Relaxed structures: Ca4Au5Si3

One point defect at a time was put into Ca4Au5Si3: Si vacancy (site 1 of 3); Ca vacancy (next to 6 Au, 4 Ca and 6 Si); C interstitial. The perfect cell has 36 atoms. Its lattice was held, and the atoms relaxed.

Ca4Au5Si3 (Cm), relaxed in r2SCAN:
{"group": "Cm", "cell": {"a": 10.539, "b": 4.451, "c": 10.572, "beta": 93.91}, "sites": [["Au", "2a", 0.1906, 0, 0.5853], ["Au", "2a", 0.22, 0.5, 0.0772], ["Au", "2a", 0.3944, 0.5, 0.3199], ["Au", "2a", 0.4098, 0, 0.8003], ["Au", "2a", 0.4835, 0, 0.1938], ["Ca", "2a", 0.0018, 0, 0.0023], ["Ca", "2a", 0.1935, 0, 0.2899], ["Ca", "2a", 0.1967, 0.5, 0.7957], ["Ca", "2a", 0.4913, 0, 0.5007], ["Si", "2a", 0.2929, 0.5, 0.5278], ["Si", "2a", 0.2982, 0, 0.0071], ["Si", "2a", 0.4741, 0.5, 0.6975]]}

Ca4Au5Si3 (Cm), relaxed in PBEsol:
{"group": "Cm", "cell": {"a": 10.43, "b": 4.417, "c": 10.482, "beta": 94.03}, "sites": [["Au", "2a", 0.1925, 0, 0.5875], ["Au", "2a", 0.2208, 0.5, 0.0796], ["Au", "2a", 0.391, 0.5, 0.318], ["Au", "2a", 0.4088, 0, 0.7983], ["Au", "2a", 0.4822, 0, 0.1928], ["Ca", "2a", 0.0038, 0, 0.0009], ["Ca", "2a", 0.1905, 0, 0.2913], ["Ca", "2a", 0.1971, 0.5, 0.7967], ["Ca", "2a", 0.491, 0, 0.5001], ["Si", "2a", 0.2927, 0.5, 0.5275], ["Si", "2a", 0.3002, 0, 0.0071], ["Si", "2a", 0.476, 0.5, 0.6976]]}

A neutral Si vacancy (site 1 of 3) in Ca4Au5Si3 (Cm), 36-atom cell, relaxed in r2SCAN:
35
Lattice="5.2693 -6.6772 0.0126 -5.2693 -6.6772 -0.0126 0.7466 0 -10.5456" pbc="T T T"
Au 1.506 -11.134 -8.432
Ca 3.776 -8.938 -8.391
Ca -1.506 -6.677 -8.38
Ca 3.776 -4.417 -8.391
Au 1.506 -2.221 -8.432
Au 1.508 -6.677 -8.296
Si 0.796 -8.936 -7.357
Si -4.495 -6.677 -7.355
Si 0.796 -4.419 -7.357
Au -1.569 -8.895 -6.18
Au 3.698 -6.677 -6.176
Au -1.569 -4.459 -6.18
Si 2.58 -8.904 -5.561
Si -2.691 -6.677 -5.574
Si 2.58 -4.45 -5.561
Ca 0.462 -11.131 -5.272
Ca 0.483 -6.677 -5.293
Ca 0.462 -2.224 -5.272
Au -3.9 -6.677 -3.392
Au 1.363 -8.896 -3.345
Au 1.363 -4.458 -3.345
Ca -1.837 -8.94 -3.08
Ca -1.837 -4.414 -3.08
Ca 3.418 -6.677 -3.01
Au 0.111 -6.677 -2.279
Au 0.365 -11.156 -2.019
Au 0.365 -2.198 -2.019
Au 3.11 -9.036 -0.85
Au 3.11 -4.318 -0.85
Au -2.257 -6.677 -0.772
Ca 0.123 -8.762 -0.069
Ca 0.123 -4.592 -0.069
Si -3.174 -8.852 -0.029
Ca 5.163 -6.677 0.009
Si -3.174 -4.502 -0.029

A neutral Si vacancy (site 1 of 3) in Ca4Au5Si3 (Cm), 36-atom cell, relaxed in PBEsol:
35
Lattice="5.2151 -6.6254 0.0069 -5.2151 -6.6254 -0.0069 0.7501 0 -10.4552" pbc="T T T"
Ca 5.836 -6.625 -10.439
Au 1.509 -11.05 -8.34
Ca 3.743 -8.862 -8.335
Ca -1.485 -6.625 -8.317
Ca 3.743 -4.388 -8.335
Au 1.509 -2.201 -8.34
Au 1.51 -6.625 -8.207
Si 0.77 -8.867 -7.298
Si -4.454 -6.625 -7.282
Si 0.77 -4.384 -7.298
Au -1.565 -8.829 -6.15
Au -1.565 -4.422 -6.15
Au 3.651 -6.625 -6.147
Si 2.557 -8.834 -5.515
Si -2.657 -6.625 -5.515
Si 2.557 -4.417 -5.515
Ca 0.466 -11.045 -5.22
Ca 0.479 -6.625 -5.238
Ca 0.466 -2.205 -5.22
Au 1.386 -8.832 -3.303
Au -3.828 -6.625 -3.331
Au 1.386 -4.419 -3.303
Ca -1.778 -8.862 -3.069
Ca -1.778 -4.389 -3.069
Ca 3.417 -6.625 -3.009
Au 0.152 -6.625 -2.238
Au 0.372 -11.065 -1.985
Au 0.372 -2.185 -1.985
Au 3.054 -8.967 -0.875
Au 3.054 -4.284 -0.875
Au -2.241 -6.625 -0.798
Ca 0.095 -8.689 -0.05
Ca 0.095 -4.561 -0.05
Si -3.152 -8.787 -0.025
Si -3.152 -4.464 -0.025

A neutral Ca vacancy (next to 6 Au, 4 Ca and 6 Si) in Ca4Au5Si3 (Cm), 36-atom cell, relaxed in r2SCAN:
35
Lattice="5.2693 -6.6772 0.0126 -5.2693 -6.6772 -0.0126 0.7466 0 -10.5456" pbc="T T T"
Ca 0.663 -8.842 -10.481
Ca 6.013 -6.677 -10.528
Ca 0.663 -4.513 -10.481
Au 1.58 -11.141 -8.46
Au 1.58 -2.213 -8.46
Ca 3.81 -8.885 -8.379
Au 1.549 -6.677 -8.397
Ca 3.81 -4.469 -8.379
Si -4.43 -6.677 -7.398
Si 0.822 -8.901 -7.33
Si 0.822 -4.453 -7.33
Au -1.542 -8.892 -6.189
Au 3.72 -6.677 -6.153
Au -1.542 -4.463 -6.189
Si -2.664 -6.677 -5.65
Si 2.586 -8.914 -5.556
Si 2.586 -4.44 -5.556
Ca 0.47 -11.139 -5.292
Ca 0.436 -6.677 -5.329
Ca 0.47 -2.216 -5.292
Au 1.346 -8.904 -3.386
Au -3.95 -6.677 -3.417
Au 1.346 -4.45 -3.386
Ca -1.823 -8.865 -3.074
Ca 3.439 -6.677 -3.065
Ca -1.823 -4.49 -3.074
Au 0.319 -11.105 -2.014
Au 0.336 -6.677 -2.023
Au 0.319 -2.25 -2.014
Au 2.978 -8.902 -0.83
Au -2.3 -6.677 -0.76
Au 2.978 -4.452 -0.83
Si -3.167 -8.922 -0.117
Si 2.134 -6.677 -0.059
Si -3.167 -4.432 -0.117

A neutral Ca vacancy (next to 6 Au, 4 Ca and 6 Si) in Ca4Au5Si3 (Cm), 36-atom cell, relaxed in PBEsol:
35
Lattice="5.2151 -6.6254 0.0069 -5.2151 -6.6254 -0.0069 0.7501 0 -10.4552" pbc="T T T"
Ca 0.647 -8.775 -10.385
Ca 5.939 -6.625 -10.432
Ca 0.647 -4.476 -10.385
Au 1.585 -11.057 -8.363
Au 1.585 -2.194 -8.363
Ca 3.778 -8.813 -8.322
Au 1.54 -6.625 -8.308
Ca 3.778 -4.438 -8.322
Si 0.803 -8.834 -7.27
Si -4.399 -6.625 -7.327
Si 0.803 -4.417 -7.27
Au -1.536 -8.822 -6.165
Au -1.536 -4.429 -6.165
Au 3.668 -6.625 -6.126
Si -2.629 -6.625 -5.59
Si 2.57 -8.845 -5.508
Si 2.57 -4.405 -5.508
Ca 0.444 -6.625 -5.267
Ca 0.476 -11.053 -5.238
Ca 0.476 -2.198 -5.238
Au -3.865 -6.625 -3.357
Au 1.37 -8.835 -3.335
Au 1.37 -4.416 -3.335
Ca -1.769 -8.804 -3.059
Ca 3.441 -6.625 -3.054
Ca -1.769 -4.447 -3.059
Au 0.32 -11.02 -1.995
Au 0.34 -6.625 -1.995
Au 0.32 -2.231 -1.995
Au 2.941 -8.834 -0.845
Au -2.285 -6.625 -0.8
Au 2.941 -4.417 -0.845
Si -3.154 -8.847 -0.106
Si 2.087 -6.625 -0.058
Si -3.154 -4.403 -0.106

A neutral C interstitial in Ca4Au5Si3 (Cm), 36-atom cell, relaxed in r2SCAN:
37
Lattice="5.2693 -6.6772 0.0126 -5.2693 -6.6772 -0.0126 0.7466 0 -10.5456" pbc="T T T"
Ca 5.995 -6.693 -10.519
Ca 0.726 -4.436 -10.532
Au 1.447 -11.198 -8.55
Au 1.447 -6.608 -8.55
Ca -1.552 -6.625 -8.395
Ca 3.717 -4.504 -8.382
Au 1.514 -2.226 -8.421
Ca 3.676 -8.903 -8.222
Si 0.475 -8.903 -7.681
Si -4.451 -6.679 -7.319
Si 0.818 -4.449 -7.307
C 1.788 -8.903 -6.5
Au -1.654 -8.903 -6.214
Au 3.903 -6.586 -6.008
Au -1.367 -4.543 -6.021
Si -2.651 -6.649 -5.542
Si 2.618 -4.479 -5.529
Ca 0.603 -10.939 -5.338
Ca 0.603 -6.867 -5.338
Si 2.945 -8.903 -5.171
Ca 0.612 -2.226 -5.214
Au -3.889 -6.658 -3.39
Au 1.38 -4.471 -3.377
Au 1.429 -8.903 -3.176
Ca -1.802 -8.903 -3.057
Ca 3.508 -6.653 -2.973
Ca -1.761 -4.476 -2.986
Au 0.327 -11.163 -2.034
Au 0.327 -6.642 -2.034
Au 0.362 -2.226 -2.013
Au -2.27 -6.683 -0.806
Au 2.999 -4.446 -0.794
Au 3.065 -8.903 -0.702
Si -3.147 -8.903 -0.057
Ca -0.046 -8.903 -0.121
Si 2.146 -6.691 -0.061
Si -3.123 -4.438 -0.074

A neutral C interstitial in Ca4Au5Si3 (Cm), 36-atom cell, relaxed in PBEsol:
37
Lattice="5.2151 -6.6254 0.0069 -5.2151 -6.6254 -0.0069 0.7501 0 -10.4552" pbc="T T T"
Ca 5.929 -6.635 -10.42
Ca 0.714 -4.407 -10.427
Au 1.452 -11.098 -8.448
Au 1.452 -6.57 -8.448
Ca -1.531 -6.566 -8.329
Ca 3.684 -4.476 -8.323
Au 1.515 -2.208 -8.338
Ca 3.649 -8.834 -8.166
Si 0.444 -8.834 -7.633
Si -4.411 -6.63 -7.256
Si 0.804 -4.412 -7.249
C 1.771 -8.834 -6.454
Au -1.646 -8.834 -6.174
Au 3.841 -6.549 -5.983
Au -1.375 -4.494 -5.99
Si -2.618 -6.597 -5.486
Si 2.597 -4.445 -5.479
Ca 0.6 -10.857 -5.289
Ca 0.6 -6.81 -5.289
Ca 0.618 -2.208 -5.165
Si 2.932 -8.834 -5.116
Au -3.818 -6.609 -3.335
Au 1.397 -4.434 -3.328
Au 1.436 -8.834 -3.136
Ca -1.753 -8.834 -3.039
Ca 3.5 -6.603 -2.961
Ca -1.715 -4.439 -2.968
Au 0.337 -11.077 -2.009
Au 0.337 -6.59 -2.009
Au 0.372 -2.208 -1.988
Au -2.251 -6.629 -0.821
Au 2.964 -4.413 -0.814
Au 3.043 -8.834 -0.717
Ca -0.054 -8.834 -0.117
Si 2.106 -6.639 -0.065
Si -3.11 -4.403 -0.072
Si -3.123 -8.834 -0.047
